Relaxed structures: Fd-3m ZnAl2S4(100) on P21/c TaON(100)

1 cell of ZnAl2S4(100) on 2 of TaON(100), with [011] along [011]; the film is strained by +3.7% and +0.8% in the plane and −2.4% along its normal. The learned potential PET-MAD placed the film on the substrate, for up to three pairs of terminations. DFT then relaxed up to 6 Å on each side of the interface, with the rest of the substrate held and the rest of the film rigid, and the same atoms of each slab alone.

The interface (16 Al, 32 N, 32 O, 32 S, 32 Ta and 8 Zn atoms), relaxed in r2SCAN+rVV10:
152
Lattice="5.0313 5.1739 0 -5.0313 5.1739 0 0 0 53.76" pbc="T T F"
O 1.349 2.797 7.023
O -3.862 5.383 7.024
O 1.169 5.383 7.024
O 1.348 7.971 7.023
Ta 0.358 3.987 8.169
Ta -2.874 6.575 8.166
Ta 2.157 6.575 8.166
Ta 0.358 9.161 8.169
N -1.252 2.757 8.759
N -1.264 5.346 8.757
N 3.767 5.346 8.757
N -1.252 7.931 8.759
N 1.22 2.645 9.512
N -3.737 5.233 9.511
N 1.295 5.233 9.511
N 1.22 7.819 9.512
Ta -0.277 1.399 10.126
Ta -2.238 3.986 10.124
Ta 2.793 3.986 10.124
Ta -0.277 6.573 10.126
O -1.636 2.288 11.252
O -0.88 4.875 11.25
O 4.152 4.875 11.25
O -1.636 7.462 11.252
O 0.858 1.373 11.904
O -3.372 3.96 11.903
O 1.659 3.96 11.903
O 0.857 6.547 11.904
Ta 0.225 4.829 13.008
Ta -2.74 7.416 13.008
Ta 2.291 7.416 13.008
Ta 0.225 10.003 13.008
N -1.226 3.582 13.739
N -1.29 6.169 13.739
N 3.742 6.169 13.739
N -1.226 8.756 13.739
N 1.226 3.473 14.298
N -3.742 6.06 14.298
N 1.29 6.06 14.298
N 1.226 8.647 14.298
Ta -0.225 2.226 15.03
Ta -2.291 4.813 15.03
Ta 2.74 4.813 15.03
Ta -0.225 7.4 15.03
O -1.652 3.083 16.154
O -0.864 5.67 16.154
O 4.168 5.67 16.154
O -1.652 8.257 16.154
O 0.864 2.208 16.772
O -3.379 4.795 16.772
O 1.652 4.795 16.772
O 0.864 7.382 16.772
Ta 0.225 0.478 17.896
Ta -2.74 3.065 17.896
Ta 2.291 3.065 17.896
Ta 0.225 5.652 17.896
N -1.29 1.818 18.627
N -1.226 4.405 18.627
N 3.805 4.405 18.627
N -1.29 6.992 18.627
N 1.29 1.709 19.186
N -3.805 4.296 19.186
N 1.226 4.296 19.186
N 1.29 6.883 19.186
Ta -0.225 3.049 19.918
Ta -2.291 5.636 19.918
Ta 2.74 5.636 19.918
Ta -0.225 8.223 19.918
O -0.853 1.301 21.02
O -1.651 3.912 21.042
O 3.383 3.919 21.029
O -0.876 6.488 21.068
O 0.868 3.027 21.64
O -3.377 5.608 21.66
O 1.637 5.627 21.663
O 0.859 8.189 21.674
Ta 0.207 1.288 22.755
Ta -2.759 3.88 22.785
Ta 2.285 3.914 22.755
Ta 0.228 6.468 22.846
N -1.321 2.618 23.391
N 3.805 5.208 23.483
N -1.299 7.833 23.488
N -1.262 5.216 23.677
N 1.278 2.556 24.038
N -3.838 5.125 24.074
N 1.265 5.111 24.089
N 1.28 7.718 24.121
Ta -0.193 3.812 24.775
Ta -2.403 6.504 24.8
Ta 2.836 6.512 24.824
Ta -0.289 9.059 24.761
O -0.786 2.202 25.766
O -0.94 7.396 25.921
O 3.632 4.805 26.025
O -0.354 4.658 26.434
S -3.298 5.926 26.872
S 1.82 6.954 27.05
Al -0.249 6.266 27.085
Zn 3.047 5.227 27.933
S 1.802 3.634 29.197
Al -3.118 6.279 29.214
S -0.481 1.302 29.311
S -2.897 3.938 29.321
S -0.69 6.23 29.288
Al -0.63 3.743 29.499
Zn 0.809 7.697 30.513
S -3.152 6.509 31.64
Al -0.529 1.148 31.713
Al 1.998 3.752 31.691
S -0.399 3.623 31.765
S 2.078 6.203 31.768
S -0.64 9.061 31.754
Zn -1.807 5.067 32.937
S -0.648 1.065 34.098
S 2.066 3.898 34.099
S -3.164 3.651 34.212
Al 1.966 6.361 34.155
S -0.449 6.484 34.21
Al -0.549 8.949 34.157
Zn 0.708 2.48 35.374
S 1.873 6.493 36.535
S -0.454 8.817 36.536
Al -3.062 3.776 36.59
S -0.641 3.907 36.647
S -2.97 6.23 36.645
Al -0.547 6.362 36.59
Zn 3.224 5.067 37.806
Al -0.549 3.775 39.027
S -2.965 3.898 38.968
S -0.648 6.238 38.968
Al -3.065 6.361 39.025
S -0.449 1.311 39.08
S 1.867 3.651 39.081
Zn 0.708 7.654 40.243
S 2.077 6.146 41.334
S -0.412 3.631 41.395
S -3.138 6.462 41.425
Al -0.533 1.124 41.466
Al 1.992 3.693 41.478
S -0.651 9.034 41.599
Zn -1.577 5.224 42.66
Al 1.881 6.31 43.579
S -3.056 3.601 43.679
S -0.749 1.077 43.828
S 2.02 3.896 43.941
S -0.345 6.499 44.136
Al -0.445 8.906 44.12
Zn 0.121 2.955 44.958
Al -2.945 3.795 45.922
S -0.002 9.223 46.376
S -1.007 3.501 46.793

The strained slab of Fd-3m ZnAl2S4(100) alone (16 Al, 32 S and 8 Zn atoms), relaxed in r2SCAN+rVV10:
56
Lattice="5.0313 5.1739 0 -5.0313 5.1739 0 0 0 33.6" pbc="T T F"
S 1.518 6.133 6.583
S -2.529 6.565 6.996
Al -0.437 6.356 7.433
Zn 2.625 5.544 8.417
S -2.853 3.882 9.256
Al -2.961 6.291 9.255
S -0.488 1.292 9.434
S 1.786 3.645 9.543
S -0.534 6.164 9.678
Al -0.621 3.7 9.789
Zn 0.945 7.783 10.728
S -3.152 6.429 11.777
Al -0.509 1.092 11.906
Al 1.991 3.697 11.915
S -0.427 3.55 12.036
S 2.116 6.198 11.989
S -0.613 9.031 11.958
Zn -1.795 5.047 13.146
S -0.636 1.045 14.307
S 2.078 3.878 14.308
S -3.152 3.631 14.421
Al 1.978 6.341 14.364
S -0.436 6.465 14.419
Al -0.537 8.929 14.366
Zn 0.72 2.461 15.583
S 1.885 6.473 16.745
S -0.442 8.797 16.745
Al -3.05 3.756 16.799
Al -0.535 6.343 16.799
S -0.629 3.887 16.857
S -2.958 6.21 16.855
Zn 3.236 5.047 18.016
Al -0.537 3.755 19.236
S -2.953 3.878 19.178
S -0.636 6.219 19.177
Al -3.053 6.341 19.234
S -0.436 1.291 19.289
S 1.88 3.631 19.291
Zn 0.72 7.634 20.453
S 2.089 6.127 21.543
S -0.4 3.611 21.604
S -3.126 6.442 21.635
Al -0.521 1.105 21.676
Al 2.005 3.673 21.688
S -0.639 9.014 21.808
Zn -1.565 5.204 22.869
Al 1.893 6.291 23.788
S -3.043 3.581 23.889
S -0.736 1.058 24.037
S 2.032 3.877 24.15
S -0.333 6.479 24.345
Al -0.433 8.886 24.329
Zn 0.133 2.935 25.168
Al -2.933 3.776 26.131
S 0.011 9.203 26.585
S -0.995 3.481 27.002
